Relaxed structures from a DFT study of an adlayer of SiH3 on Si-terminated PtSi(011) (axes b < a < c)

They can include metastable forms and reference structures, such as a clean host or a free molecule. Learned potentials proposed many of the starting structures, and made any amorphous part.

A slab (H42Pt48Si62), relaxed in rev-vdW-DF2 with the first 48 atoms held:
152
Lattice="13.2958 0 0 -5.9615 11.8844 0 0 0 25" pbc="T T F"
Si 6.135 1.099 6
Si 12.101 1.52 6
Si 1.321 4.07 6
Si 7.286 4.491 6
Si -3.494 7.041 6
Si 2.472 7.462 6
Si 4.988 10.012 6
Si -2.342 10.433 6
Pt 3.877 0.831 6.859
Pt 8.06 2.352 6.859
Pt -0.938 3.802 6.859
Pt 3.245 5.323 6.859
Pt 7.544 6.773 6.859
Pt -1.569 8.294 6.859
Pt 2.729 9.744 6.859
Pt 6.912 11.265 6.859
Pt 10.164 0.376 7.21
Pt 1.167 1.826 7.21
Pt 5.35 3.347 7.21
Pt 9.648 4.797 7.21
Pt 0.535 6.318 7.21
Pt 4.834 7.768 7.21
Pt -4.279 9.289 7.21
Pt 0.019 10.739 7.21
Si 7.906 0.108 8.069
Si 10.422 2.658 8.069
Si 3.091 3.079 8.069
Si 5.607 5.629 8.069
Si -1.723 6.051 8.069
Si 0.793 8.601 8.069
Si 6.758 9.022 8.069
Si -4.021 11.572 8.069
Si 4.608 0.151 9.099
Si 7.124 2.701 9.099
Si -0.206 3.122 9.099
Si 2.31 5.672 9.099
Si 8.275 6.093 9.099
Si -2.505 8.643 9.099
Si 3.461 9.065 9.099
Si 5.977 11.615 9.099
Pt 0.567 0.984 9.958
Pt 4.866 2.433 9.958
Pt 9.049 3.955 9.958
Pt 0.051 5.405 9.958
Pt 4.234 6.926 9.958
Pt 8.533 8.376 9.958
Pt -0.58 9.897 9.958
Pt 3.719 11.347 9.958
Pt 6.366 4.92 10.235
Pt 6.954 0.45 10.275
Pt 11.14 1.938 10.316
Pt 2.129 3.433 10.348
Pt 1.526 7.917 10.289
Pt 5.784 9.361 10.253
Pt -3.3 10.859 10.348
Pt -2.668 6.371 10.358
Si 2.894 1.288 11.056
Si 8.894 1.681 11.13
Si -1.899 4.225 11.147
Si 4.129 4.641 11.056
Si 6.563 7.223 11.111
Si 1.758 10.205 11.149
Si 7.711 10.61 11.095
Si -0.736 7.64 11.187
Si -0.384 1.301 12.222
Si 5.591 1.669 12.241
Si 8.082 4.231 12.239
Si 0.759 4.721 12.216
Si 3.198 7.224 12.235
Si 9.267 7.593 12.21
Si -1.491 10.213 12.21
Si 4.386 10.588 12.246
Pt 5.71 3.979 12.949
Pt 0.898 6.992 13.033
Pt 5.196 8.376 12.983
Pt 0.463 11.407 13.028
Pt 3.663 0.461 13.135
Pt 3.04 4.923 13.142
Pt -3.87 9.881 13.123
Pt 10.611 1.046 13.173
Pt 1.59 2.469 13.224
Pt 10.084 5.479 13.233
Pt 7.243 6.428 13.32
Pt 6.76 10.882 13.316
Pt 7.891 2.041 13.388
Pt -1.125 3.558 13.351
Pt -1.668 8.047 13.449
Pt 2.506 9.435 13.437
Si 3.867 2.754 14.177
Si 4.926 6.124 14.159
Si 7.426 8.725 14.21
Si 1.502 0.183 14.262
Si 9.866 3.13 14.305
Si -0.92 5.869 14.252
Si 2.655 11.768 14.329
Si 0.301 9.361 14.383
H 7.242 5.96 14.995
H 6.246 10.693 14.964
H -0.854 3.38 15.135
Si 11.645 0.38 15.161
Si 0.784 3.37 15.217
Si 8.899 5.877 15.216
H -2.096 8.018 15.163
Si -2.842 9.503 15.172
H 2.989 6.966 15.32
Si 6.91 2.371 15.527
H 1.219 4.767 15.495
Si 3.104 8.451 15.514
H -1.875 10.58 15.476
H -0.524 1.226 15.627
H 5.763 1.417 15.626
H 6.46 3.765 15.776
H 4.478 8.834 15.921
H 9.253 7.098 15.99
H 8.496 4.847 16.222
H -3.607 9.142 16.378
H 5.113 11.683 16.404
H 0.728 2.636 16.496
Si 4.673 5.838 16.536
Si 3.856 2.42 16.555
H 3.444 4.983 16.594
Si -0.567 6.105 16.606
Si 7.125 8.514 16.607
H 3.79 0.933 16.686
H 7.735 2.073 16.73
Si 10.313 3.318 16.653
H 10.86 4.709 16.682
H 0.607 7.038 16.673
H 6.711 7.085 16.738
H 2.253 8.666 16.712
Si 2.807 11.732 16.739
Si -4.585 11.808 16.675
Si -0.187 9.769 16.77
H 7.527 10.915 16.852
H -0.568 11.198 16.951
H 11.416 2.403 17.092
H -1.38 8.941 17.126
H 6.013 9.369 17.114
H 2.629 2.978 17.202
H 5.793 5.113 17.21
H 3.513 10.505 17.21
H -1.732 6.778 17.261
H -3.426 11.13 17.325
H 1.437 11.711 17.313
H 9.487 0.994 17.356
H 4.992 2.908 17.382
H -0.225 4.896 17.411
H 4.377 7.04 17.367
H 1.097 1.132 17.495
H 8.273 8.669 17.547
H 9.236 3.292 17.678
H 0.841 9.429 17.794

A slab (H42Pt48Si62), relaxed in rev-vdW-DF2 with the first 48 atoms held:
152
Lattice="13.2958 0 0 -5.9615 11.8844 0 0 0 25" pbc="T T F"
Si 6.135 1.099 6
Si 12.101 1.52 6
Si 1.321 4.07 6
Si 7.286 4.491 6
Si -3.494 7.041 6
Si 2.472 7.462 6
Si 4.988 10.012 6
Si -2.342 10.433 6
Pt 3.877 0.831 6.859
Pt 8.06 2.352 6.859
Pt -0.938 3.802 6.859
Pt 3.245 5.323 6.859
Pt 7.544 6.773 6.859
Pt -1.569 8.294 6.859
Pt 2.729 9.744 6.859
Pt 6.912 11.265 6.859
Pt 10.164 0.376 7.21
Pt 1.167 1.826 7.21
Pt 5.35 3.347 7.21
Pt 9.648 4.797 7.21
Pt 0.535 6.318 7.21
Pt 4.834 7.768 7.21
Pt -4.279 9.289 7.21
Pt 0.019 10.739 7.21
Si 7.906 0.108 8.069
Si 10.422 2.658 8.069
Si 3.091 3.079 8.069
Si 5.607 5.629 8.069
Si -1.723 6.051 8.069
Si 0.793 8.601 8.069
Si 6.758 9.022 8.069
Si -4.021 11.572 8.069
Si 4.608 0.151 9.099
Si 7.124 2.701 9.099
Si -0.206 3.122 9.099
Si 2.31 5.672 9.099
Si 8.275 6.093 9.099
Si -2.505 8.643 9.099
Si 3.461 9.065 9.099
Si 5.977 11.615 9.099
Pt 0.567 0.984 9.958
Pt 4.866 2.433 9.958
Pt 9.049 3.955 9.958
Pt 0.051 5.405 9.958
Pt 4.234 6.926 9.958
Pt 8.533 8.376 9.958
Pt -0.58 9.897 9.958
Pt 3.719 11.347 9.958
Pt 6.368 4.921 10.243
Pt 6.952 0.457 10.282
Pt 11.139 1.94 10.312
Pt 2.126 3.43 10.346
Pt 1.519 7.922 10.294
Pt 5.787 9.363 10.277
Pt -3.284 10.854 10.328
Pt -2.675 6.376 10.354
Si 7.735 10.601 11.04
Si 2.891 1.286 11.052
Si 8.894 1.686 11.145
Si -1.908 4.228 11.141
Si 4.131 4.636 11.055
Si 6.547 7.227 11.12
Si -0.747 7.642 11.192
Si 1.749 10.209 11.156
Si -0.4 1.265 12.213
Si 0.747 4.703 12.214
Si 3.182 7.207 12.235
Si 9.222 7.601 12.227
Si -1.512 10.205 12.22
Si 5.59 1.659 12.256
Si 8.069 4.228 12.253
Si 4.345 10.579 12.251
Pt 5.714 3.97 12.968
Pt 0.876 6.968 13.023
Pt 5.14 8.385 13.023
Pt 0.449 11.397 13.034
Pt 3.625 0.458 13.135
Pt 3.029 4.897 13.129
Pt -3.908 9.895 13.092
Pt 10.606 0.997 13.153
Pt 1.568 2.447 13.205
Pt 10.065 5.476 13.211
Pt 6.677 10.888 13.166
Pt -1.133 3.521 13.334
Pt 7.212 6.476 13.334
Pt 7.919 2.017 13.422
Pt -1.694 8.039 13.455
Pt 2.463 9.412 13.452
Si 1.382 0.141 14.223
Si 3.844 2.739 14.172
Si -0.946 5.847 14.24
Si 4.901 6.116 14.158
Si 9.892 3.138 14.314
Si 7.311 8.831 14.258
Si 2.659 11.736 14.346
Si 0.259 9.357 14.41
H 7.191 6.065 15
H -0.869 3.302 15.106
H -2.155 7.96 15.129
Si -2.89 9.482 15.141
Si 0.765 3.318 15.212
Si 8.846 5.805 15.195
Si 11.482 0.359 15.289
H 2.901 6.933 15.352
Si 6.872 2.268 15.542
H 1.188 4.717 15.496
Si 3.053 8.416 15.534
H -1.93 10.565 15.463
H 5.693 1.348 15.555
H 12.746 1.056 15.669
H 6.441 3.66 15.822
H 4.444 8.748 15.928
H 5.475 10.874 15.857
H 8.325 4.701 16.056
H 9.242 6.937 16.075
H 10.523 1.079 16.212
H -3.66 9.067 16.325
Si 3.824 2.361 16.542
H 0.703 2.572 16.482
Si 4.635 5.794 16.525
H 3.745 0.875 16.647
H 3.417 4.923 16.566
Si -0.588 6.046 16.593
Si -4.649 11.742 16.628
Si 10.31 3.396 16.674
H 0.637 6.905 16.684
H 6.674 7.069 16.725
Si 7.084 8.506 16.653
H 2.213 8.673 16.733
H 7.629 1.878 16.764
H 10.546 4.877 16.753
Si -0.274 9.683 16.805
H 7.504 10.803 16.81
Si 2.793 11.603 16.772
H -1.502 8.857 17.031
H -0.675 11.094 17.073
H 1.398 11.204 17.094
H 11.551 2.773 17.224
H 2.6 2.921 17.193
H 5.769 5.058 17.162
H 3.683 10.472 17.151
H -3.458 11.084 17.24
H -1.717 6.768 17.253
H 5.977 9.306 17.25
H 4.964 2.831 17.375
H -0.329 4.798 17.368
H 4.332 6.971 17.39
H 1.02 1.042 17.481
H 9.177 3.124 17.599
H 8.264 8.613 17.561
H 9.071 0.817 17.725
H 0.677 9.219 17.856

A slab (H42Pt48Si62), relaxed in rev-vdW-DF2 with the first 48 atoms held:
152
Lattice="13.2958 0 0 -5.9615 11.8844 0 0 0 25" pbc="T T F"
Si 6.135 1.099 6
Si 12.101 1.52 6
Si 1.321 4.07 6
Si 7.286 4.491 6
Si -3.494 7.041 6
Si 2.472 7.462 6
Si 4.988 10.012 6
Si -2.342 10.433 6
Pt 3.877 0.831 6.859
Pt 8.06 2.352 6.859
Pt -0.938 3.802 6.859
Pt 3.245 5.323 6.859
Pt 7.544 6.773 6.859
Pt -1.569 8.294 6.859
Pt 2.729 9.744 6.859
Pt 6.912 11.265 6.859
Pt 10.164 0.376 7.21
Pt 1.167 1.826 7.21
Pt 5.35 3.347 7.21
Pt 9.648 4.797 7.21
Pt 0.535 6.318 7.21
Pt 4.834 7.768 7.21
Pt -4.279 9.289 7.21
Pt 0.019 10.739 7.21
Si 7.906 0.108 8.069
Si 10.422 2.658 8.069
Si 3.091 3.079 8.069
Si 5.607 5.629 8.069
Si -1.723 6.051 8.069
Si 0.793 8.601 8.069
Si 6.758 9.022 8.069
Si -4.021 11.572 8.069
Si 4.608 0.151 9.099
Si 7.124 2.701 9.099
Si -0.206 3.122 9.099
Si 2.31 5.672 9.099
Si 8.275 6.093 9.099
Si -2.505 8.643 9.099
Si 3.461 9.065 9.099
Si 5.977 11.615 9.099
Pt 0.567 0.984 9.958
Pt 4.866 2.433 9.958
Pt 9.049 3.955 9.958
Pt 0.051 5.405 9.958
Pt 4.234 6.926 9.958
Pt 8.533 8.376 9.958
Pt -0.58 9.897 9.958
Pt 3.719 11.347 9.958
Pt 11.176 1.97 10.249
Pt 6.948 0.465 10.278
Pt 2.135 3.454 10.261
Pt 6.352 4.938 10.289
Pt -2.684 6.392 10.272
Pt 1.54 7.874 10.325
Pt 5.8 9.36 10.287
Pt -3.301 10.867 10.319
Si -0.723 7.605 11.041
Si 2.879 1.299 11.068
Si 8.922 1.68 11.134
Si -1.935 4.253 11.141
Si 1.723 10.2 11.061
Si 4.105 4.644 11.182
Si 6.553 7.224 11.15
Si 7.723 10.605 11.15
Si 9.157 7.543 12.237
Si -1.547 10.083 12.226
Si 4.469 10.532 12.233
Si -0.376 1.252 12.286
Si 5.62 1.599 12.255
Si 8.055 4.132 12.277
Si 0.731 4.579 12.26
Si 3.299 7.153 12.255
Pt 10.563 0.976 12.924
Pt 1.671 2.424 12.978
Pt 5.754 3.865 12.985
Pt 9.996 5.34 13.023
Pt 0.425 11.256 13.009
Pt 3.672 0.383 13.131
Pt 0.907 6.88 13.127
Pt -1.807 7.821 13.134
Pt 5.248 8.392 13.059
Pt 2.459 9.307 13.12
Pt -3.891 9.86 13.085
Pt 7.89 1.866 13.424
Pt -1.203 3.416 13.377
Pt 7.277 6.397 13.409
Pt 3.198 4.947 13.471
Pt 6.761 10.951 13.463
Si 2.802 11.575 14.027
Si 3.916 2.64 14.159
Si 0.176 9.068 14.234
Si 1.465 0.196 14.263
Si -1.126 5.744 14.271
Si 7.457 8.744 14.282
Si 9.854 3.104 14.378
Si 5.081 6.311 14.427
H 2.789 4.723 15.083
Si 1.885 6.254 15.139
H 8.064 4.073 15.247
Si -3 9.392 15.216
H -1.776 10.228 15.334
H 0 1.337 15.427
Si -0.285 2.8 15.477
Si 8.047 5.537 15.486
Si 6.939 1.644 15.621
H -2.865 7.966 15.62
H 10.947 0.698 15.735
H 5.74 0.758 15.658
H 2.626 7.404 15.709
Si 5.889 11.398 15.652
H 0.985 3.478 15.836
H 9.404 5.975 15.912
H 6.548 2.975 16.146
H 5.079 10.21 16.091
H 1.25 5.468 16.22
H 3.125 9.259 16.154
Si 2.844 10.715 16.203
H -3.9 9.978 16.272
H 1.361 10.833 16.284
Si 4.091 3.08 16.508
H 5.045 4.231 16.456
Si 2.114 0.35 16.581
H 7.888 1.117 16.65
H 3.575 0.06 16.655
H -1.144 2.91 16.689
H 7.187 5.684 16.694
Si -1.024 6.046 16.653
Si 7.582 8.583 16.671
Si -0.189 9.447 16.669
Si 9.821 3.114 16.836
Si 4.583 6.54 16.848
H -0.002 7.112 16.828
H 6.853 11.613 16.764
H 1.925 1.789 16.918
H 2.801 3.644 17.002
H 6.312 7.873 16.951
H -0.469 10.883 16.965
H 3.341 5.747 17.102
H -1.44 8.763 17.132
H -2.314 6.529 17.224
H 8.691 7.741 17.194
H 4.217 7.949 17.174
H 8.431 3.345 17.326
H 10.576 4.295 17.334
H -0.509 4.896 17.446
H 3.399 11.375 17.419
H 10.318 1.888 17.524
H 4.592 2.069 17.479
H 0.924 8.933 17.534
H 7.514 9.829 17.474
H -4.531 11.495 17.677
H 5.574 6.043 17.845

A slab (H48Pt48Si64), relaxed in rev-vdW-DF2 with the first 48 atoms held:
160
Lattice="13.2958 0 0 -5.9615 11.8844 0 0 0 25" pbc="T T F"
Si 6.135 1.099 6
Si 12.101 1.52 6
Si 1.321 4.07 6
Si 7.286 4.491 6
Si -3.494 7.041 6
Si 2.472 7.462 6
Si 4.988 10.012 6
Si -2.342 10.433 6
Pt 3.877 0.831 6.859
Pt 8.06 2.352 6.859
Pt -0.938 3.802 6.859
Pt 3.245 5.323 6.859
Pt 7.544 6.773 6.859
Pt -1.569 8.294 6.859
Pt 2.729 9.744 6.859
Pt 6.912 11.265 6.859
Pt 10.164 0.376 7.21
Pt 1.167 1.826 7.21
Pt 5.35 3.347 7.21
Pt 9.648 4.797 7.21
Pt 0.535 6.318 7.21
Pt 4.834 7.768 7.21
Pt -4.279 9.289 7.21
Pt 0.019 10.739 7.21
Si 7.906 0.108 8.069
Si 10.422 2.658 8.069
Si 3.091 3.079 8.069
Si 5.607 5.629 8.069
Si -1.723 6.051 8.069
Si 0.793 8.601 8.069
Si 6.758 9.022 8.069
Si -4.021 11.572 8.069
Si 4.608 0.151 9.099
Si 7.124 2.701 9.099
Si -0.206 3.122 9.099
Si 2.31 5.672 9.099
Si 8.275 6.093 9.099
Si -2.505 8.643 9.099
Si 3.461 9.065 9.099
Si 5.977 11.615 9.099
Pt 0.567 0.984 9.958
Pt 4.866 2.433 9.958
Pt 9.049 3.955 9.958
Pt 0.051 5.405 9.958
Pt 4.234 6.926 9.958
Pt 8.533 8.376 9.958
Pt -0.58 9.897 9.958
Pt 3.719 11.347 9.958
Pt 6.955 0.438 10.245
Pt 2.141 3.409 10.245
Pt -2.674 6.38 10.245
Pt 5.808 9.352 10.245
Pt 11.141 1.951 10.344
Pt 6.327 4.922 10.344
Pt 1.512 7.893 10.344
Pt -3.302 10.864 10.344
Si 8.877 1.697 11.1
Si 4.063 4.668 11.1
Si -0.752 7.639 11.1
Si 7.73 10.61 11.1
Si 2.927 1.274 11.177
Si -1.888 4.245 11.177
Si 6.594 7.217 11.177
Si 1.779 10.188 11.177
Si -0.451 1.321 12.223
Si 5.582 1.696 12.204
Si 8.031 4.292 12.223
Si 0.767 4.667 12.204
Si 3.217 7.263 12.223
Si 9.249 7.638 12.204
Si -1.598 10.234 12.223
Si 4.435 10.609 12.204
Pt 1.565 2.402 12.933
Pt 10.047 5.374 12.933
Pt 5.233 8.345 12.933
Pt 0.418 11.316 12.933
Pt 10.574 1.096 13.239
Pt 7.85 1.973 13.243
Pt 5.759 4.067 13.239
Pt 3.036 4.944 13.243
Pt 0.945 7.038 13.239
Pt -1.778 7.915 13.243
Pt -3.869 10.009 13.239
Pt 6.703 10.886 13.242
Pt 3.765 0.638 13.492
Pt -1.049 3.61 13.492
Pt 7.432 6.581 13.492
Pt 2.618 9.552 13.492
Si 1.499 0.265 14.292
Si 9.98 3.236 14.292
Si 5.166 6.207 14.292
Si 0.351 9.178 14.292
Si 3.771 2.9 14.359
Si -1.043 5.871 14.359
Si 7.438 8.842 14.359
Si 2.624 11.814 14.359
H 7.269 1.933 14.992
H 2.454 4.904 14.992
H -2.36 7.875 14.992
H 6.121 10.847 14.992
Si 11.614 0.477 15.225
Si 6.8 3.448 15.225
Si 1.986 6.419 15.225
Si -2.829 9.39 15.225
H -0.403 1.227 15.365
H 8.078 4.199 15.365
H 3.264 7.169 15.365
H -1.551 10.141 15.365
Si 4.854 0.361 15.601
H 1.321 2.564 15.581
Si 0.04 3.332 15.601
H 9.803 5.535 15.582
Si 8.522 6.304 15.601
H 4.989 8.507 15.581
Si 3.707 9.275 15.601
H 0.174 11.477 15.581
H 5.395 1.71 15.987
H 0.58 4.681 15.987
H 9.062 7.652 15.987
H 4.247 10.623 15.987
H 11.073 0.442 16.605
H 8.561 2.096 16.649
H 6.258 3.413 16.605
H 3.747 5.067 16.648
H 1.444 6.384 16.605
H -1.067 8.039 16.648
H -3.37 9.355 16.605
H 7.415 11.009 16.648
Si 1.202 0.12 16.689
Si 9.684 3.091 16.689
Si 4.87 6.062 16.689
Si 0.055 9.033 16.689
H -0.645 2.864 16.832
Si 3.373 2.943 16.773
H 7.837 5.836 16.832
Si -1.442 5.915 16.773
H 3.023 8.806 16.832
Si 7.04 8.886 16.773
H -1.792 11.778 16.832
Si 2.226 11.857 16.773
H 2.906 1.529 16.94
H -1.908 4.5 16.94
H 6.573 7.472 16.941
H 1.759 10.442 16.941
H 7.076 0.794 17.34
H 2.262 3.766 17.34
H -2.553 6.737 17.341
H 5.929 9.708 17.341
H 0.63 1.254 17.462
H 10.746 2.436 17.503
H 9.112 4.226 17.462
H 5.932 5.407 17.503
H 4.298 7.197 17.462
H 1.117 8.378 17.502
H -0.516 10.168 17.462
H -3.697 11.349 17.503
H 9.368 0.092 17.679
H 4.554 3.062 17.679
H -0.261 6.034 17.679
H 8.221 9.005 17.679

A slab (H48Pt48Si64), relaxed in rev-vdW-DF2 with the first 48 atoms held:
160
Lattice="13.2958 0 0 -5.9615 11.8844 0 0 0 25" pbc="T T F"
Si 6.135 1.099 6
Si 12.101 1.52 6
Si 1.321 4.07 6
Si 7.286 4.491 6
Si -3.494 7.041 6
Si 2.472 7.462 6
Si 4.988 10.012 6
Si -2.342 10.433 6
Pt 3.877 0.831 6.859
Pt 8.06 2.352 6.859
Pt -0.938 3.802 6.859
Pt 3.245 5.323 6.859
Pt 7.544 6.773 6.859
Pt -1.569 8.294 6.859
Pt 2.729 9.744 6.859
Pt 6.912 11.265 6.859
Pt 10.164 0.376 7.21
Pt 1.167 1.826 7.21
Pt 5.35 3.347 7.21
Pt 9.648 4.797 7.21
Pt 0.535 6.318 7.21
Pt 4.834 7.768 7.21
Pt -4.279 9.289 7.21
Pt 0.019 10.739 7.21
Si 7.906 0.108 8.069
Si 10.422 2.658 8.069
Si 3.091 3.079 8.069
Si 5.607 5.629 8.069
Si -1.723 6.051 8.069
Si 0.793 8.601 8.069
Si 6.758 9.022 8.069
Si -4.021 11.572 8.069
Si 4.608 0.151 9.099
Si 7.124 2.701 9.099
Si -0.206 3.122 9.099
Si 2.31 5.672 9.099
Si 8.275 6.093 9.099
Si -2.505 8.643 9.099
Si 3.461 9.065 9.099
Si 5.977 11.615 9.099
Pt 0.567 0.984 9.958
Pt 4.866 2.433 9.958
Pt 9.049 3.955 9.958
Pt 0.051 5.405 9.958
Pt 4.234 6.926 9.958
Pt 8.533 8.376 9.958
Pt -0.58 9.897 9.958
Pt 3.719 11.347 9.958
Pt 6.956 0.451 10.241
Pt 2.142 3.423 10.241
Pt -2.672 6.394 10.241
Pt 5.809 9.365 10.242
Pt 11.129 1.931 10.336
Pt 6.315 4.902 10.336
Pt 1.5 7.873 10.336
Pt -3.314 10.844 10.336
Si 2.917 1.27 11.125
Si 8.875 1.691 11.136
Si -1.897 4.242 11.125
Si 4.06 4.663 11.136
Si 6.584 7.213 11.125
Si -0.754 7.634 11.136
Si 1.77 10.184 11.125
Si 7.728 10.605 11.136
Si -0.438 1.309 12.23
Si 5.603 1.698 12.209
Si 8.043 4.28 12.23
Si 0.788 4.669 12.209
Si 3.229 7.251 12.23
Si 9.27 7.64 12.209
Si -1.586 10.222 12.23
Si 4.456 10.611 12.209
Pt 1.586 2.424 12.914
Pt 10.068 5.395 12.914
Pt 5.253 8.366 12.915
Pt 0.439 11.338 12.914
Pt 10.591 1.045 13.237
Pt 5.777 4.016 13.238
Pt 0.963 6.987 13.237
Pt -3.852 9.958 13.237
Pt 7.91 2.02 13.314
Pt 3.096 4.992 13.314
Pt -1.718 7.963 13.314
Pt 6.764 10.934 13.314
Pt 3.732 0.589 13.399
Pt -1.082 3.56 13.399
Pt 7.4 6.531 13.399
Pt 2.585 9.502 13.399
Si 1.517 0.226 14.34
Si 3.668 2.812 14.316
Si 9.998 3.197 14.34
Si -1.146 5.783 14.316
Si 5.184 6.168 14.34
Si 7.336 8.754 14.316
Si 0.37 9.14 14.34
Si 2.521 11.726 14.316
H 7.664 2.179 15.152
H 2.851 5.152 15.153
H -1.964 8.121 15.152
H 6.518 11.094 15.152
Si 11.212 0.159 15.324
Si 6.397 3.13 15.325
Si 1.583 6.102 15.325
Si -3.231 9.072 15.325
H -0.121 1.43 15.391
Si -0.048 2.922 15.416
H 8.36 4.401 15.39
Si 8.434 5.893 15.416
H 3.546 7.374 15.391
Si 3.62 8.865 15.416
H -1.268 10.343 15.39
Si -1.195 11.835 15.416
H 6.22 0.205 15.522
H 1.406 3.176 15.52
H 9.888 6.147 15.521
H 5.074 9.119 15.521
H 5.519 2.042 15.845
H 0.705 5.014 15.844
H 9.187 7.984 15.844
H 4.372 10.955 15.843
H 11.581 0.947 16.516
H 6.768 3.917 16.517
H 1.953 6.89 16.517
H -2.86 9.859 16.517
H 9.436 1.344 16.564
H 4.624 4.312 16.566
H -0.192 7.286 16.566
H -5.003 10.254 16.566
H 4.2 0.338 16.744
Si 8.38 0.273 16.693
Si 3.566 3.243 16.693
H -0.613 3.311 16.744
Si -1.248 6.216 16.693
H 7.868 6.281 16.744
Si 7.234 9.186 16.693
H 3.054 9.253 16.744
Si 1.476 0.38 16.787
Si 9.958 3.351 16.787
Si 5.143 6.323 16.787
Si 0.33 9.293 16.787
H 1.99 1.777 16.99
H 10.476 4.747 16.987
H 5.657 7.72 16.99
H 0.848 10.69 16.987
H 7.223 1.009 17.286
H 2.409 3.98 17.285
H -2.406 6.951 17.285
H 6.078 9.923 17.284
H 0.11 0.408 17.383
H 8.593 3.384 17.384
H 3.777 6.351 17.383
H -1.035 9.327 17.385
H 4.159 2.316 17.696
H 10.844 2.541 17.672
H -0.653 5.289 17.696
H 6.03 5.513 17.671
H 7.827 8.258 17.696
H 1.216 8.483 17.673
H 3.015 11.232 17.696
H -3.599 11.455 17.672

A slab (H48Pt48Si64), relaxed in rev-vdW-DF2 with the first 48 atoms held:
160
Lattice="13.2958 0 0 -5.9615 11.8844 0 0 0 25" pbc="T T F"
Si 6.135 1.099 6
Si 12.101 1.52 6
Si 1.321 4.07 6
Si 7.286 4.491 6
Si -3.494 7.041 6
Si 2.472 7.462 6
Si 4.988 10.012 6
Si -2.342 10.433 6
Pt 3.877 0.831 6.859
Pt 8.06 2.352 6.859
Pt -0.938 3.802 6.859
Pt 3.245 5.323 6.859
Pt 7.544 6.773 6.859
Pt -1.569 8.294 6.859
Pt 2.729 9.744 6.859
Pt 6.912 11.265 6.859
Pt 10.164 0.376 7.21
Pt 1.167 1.826 7.21
Pt 5.35 3.347 7.21
Pt 9.648 4.797 7.21
Pt 0.535 6.318 7.21
Pt 4.834 7.768 7.21
Pt -4.279 9.289 7.21
Pt 0.019 10.739 7.21
Si 7.906 0.108 8.069
Si 10.422 2.658 8.069
Si 3.091 3.079 8.069
Si 5.607 5.629 8.069
Si -1.723 6.051 8.069
Si 0.793 8.601 8.069
Si 6.758 9.022 8.069
Si -4.021 11.572 8.069
Si 4.608 0.151 9.099
Si 7.124 2.701 9.099
Si -0.206 3.122 9.099
Si 2.31 5.672 9.099
Si 8.275 6.093 9.099
Si -2.505 8.643 9.099
Si 3.461 9.065 9.099
Si 5.977 11.615 9.099
Pt 0.567 0.984 9.958
Pt 4.866 2.433 9.958
Pt 9.049 3.955 9.958
Pt 0.051 5.405 9.958
Pt 4.234 6.926 9.958
Pt 8.533 8.376 9.958
Pt -0.58 9.897 9.958
Pt 3.719 11.347 9.958
Pt 2.127 3.43 10.249
Pt 11.157 1.948 10.332
Pt -2.677 6.386 10.26
Pt 1.524 7.873 10.307
Pt 5.798 9.318 10.311
Pt -3.312 10.86 10.327
Pt 6.935 0.435 10.352
Pt 6.334 4.944 10.365
Si -0.722 7.613 11.041
Si 2.886 1.288 11.111
Si 8.909 1.691 11.071
Si 4.067 4.679 11.106
Si 1.763 10.181 11.079
Si 7.727 10.587 11.089
Si -1.911 4.253 11.178
Si 6.585 7.218 11.245
Si -0.452 1.347 12.218
Si 5.564 1.765 12.201
Si 8.058 4.324 12.214
Si 0.758 4.696 12.228
Si 3.265 7.289 12.232
Si 9.215 7.628 12.237
Si -1.598 10.209 12.214
Si 4.428 10.659 12.216
Pt 1.55 2.472 12.957
Pt 10.047 5.412 12.989
Pt -1.766 7.918 13.13
Pt 10.573 1.119 13.232
Pt 7.838 2.065 13.161
Pt 0.932 7.011 13.2
Pt 5.232 8.445 13.224
Pt 6.774 10.921 13.229
Pt 0.314 11.475 13.241
Pt 3.596 0.589 13.31
Pt 5.792 4.012 13.26
Pt 3.102 4.99 13.276
Pt 2.408 9.589 13.284
Pt -3.86 9.9 13.296
Pt -1.089 3.621 13.475
Pt 7.43 6.524 13.577
Si 1.388 0.217 14.245
Si 0.149 9.139 14.234
Si 8.532 0.028 14.263
Si 3.775 2.893 14.268
Si 9.921 3.241 14.316
Si -1.134 5.899 14.384
Si 5.186 6.199 14.41
Si 7.431 8.808 14.417
H 2.621 4.934 15.007
H 2.521 9.247 15.018
H 3.714 0.154 15.095
H 6.368 10.987 15.052
Si 11.634 0.509 15.224
Si 1.941 6.394 15.221
Si 4.145 9.214 15.165
Si 5.302 0.25 15.262
Si 6.909 3.508 15.306
H 8.19 4.276 15.303
H 3.145 7.258 15.377
Si -2.941 9.261 15.386
H 4.413 10.658 15.4
H -0.438 1.337 15.463
H 5.473 1.7 15.536
Si 0.136 3.364 15.514
H 1.375 2.53 15.566
H -2.53 7.853 15.608
H -1.704 10.065 15.594
H 0.788 4.691 15.721
H 9.727 5.599 15.773
Si 8.396 6.266 15.78
H 7.234 2.284 16.078
H 6.078 4.253 16.294
H 8.791 7.611 16.321
H 4.033 8.663 16.534
H 1.591 10.383 16.498
H 11.043 0.365 16.578
H 1.458 6.252 16.616
Si 0.276 8.873 16.634
H -3.779 9.579 16.569
H -0.568 11.47 16.583
Si 2.339 11.699 16.646
Si 1.3 0.151 16.693
H 9.098 1.596 16.661
Si 3.59 2.74 16.703
Si 9.838 2.922 16.715
H 3.753 4.92 16.741
H -0.629 7.675 16.677
H 3.354 1.268 16.819
H -0.51 3.097 16.826
Si -1.446 5.849 16.82
Si 4.765 6.02 16.828
Si 6.953 8.917 16.785
H -2.14 4.511 16.909
H 7.646 5.724 16.944
H 6.314 7.56 16.906
H 7.48 11.108 16.886
H 5.84 9.858 17.125
H 1.552 8.355 17.213
H 7.298 0.632 17.394
H 0.909 1.386 17.424
H 2.456 3.398 17.419
H -3.515 11.424 17.422
H 11.029 2.482 17.497
H 4.85 2.945 17.472
H 8.951 3.802 17.53
H -2.407 6.758 17.51
H 3.994 7.124 17.473
H 3.483 11.331 17.533
H -0.383 9.807 17.594
H -0.228 5.668 17.669
H 5.765 5.579 17.84
H 7.959 9.009 17.879
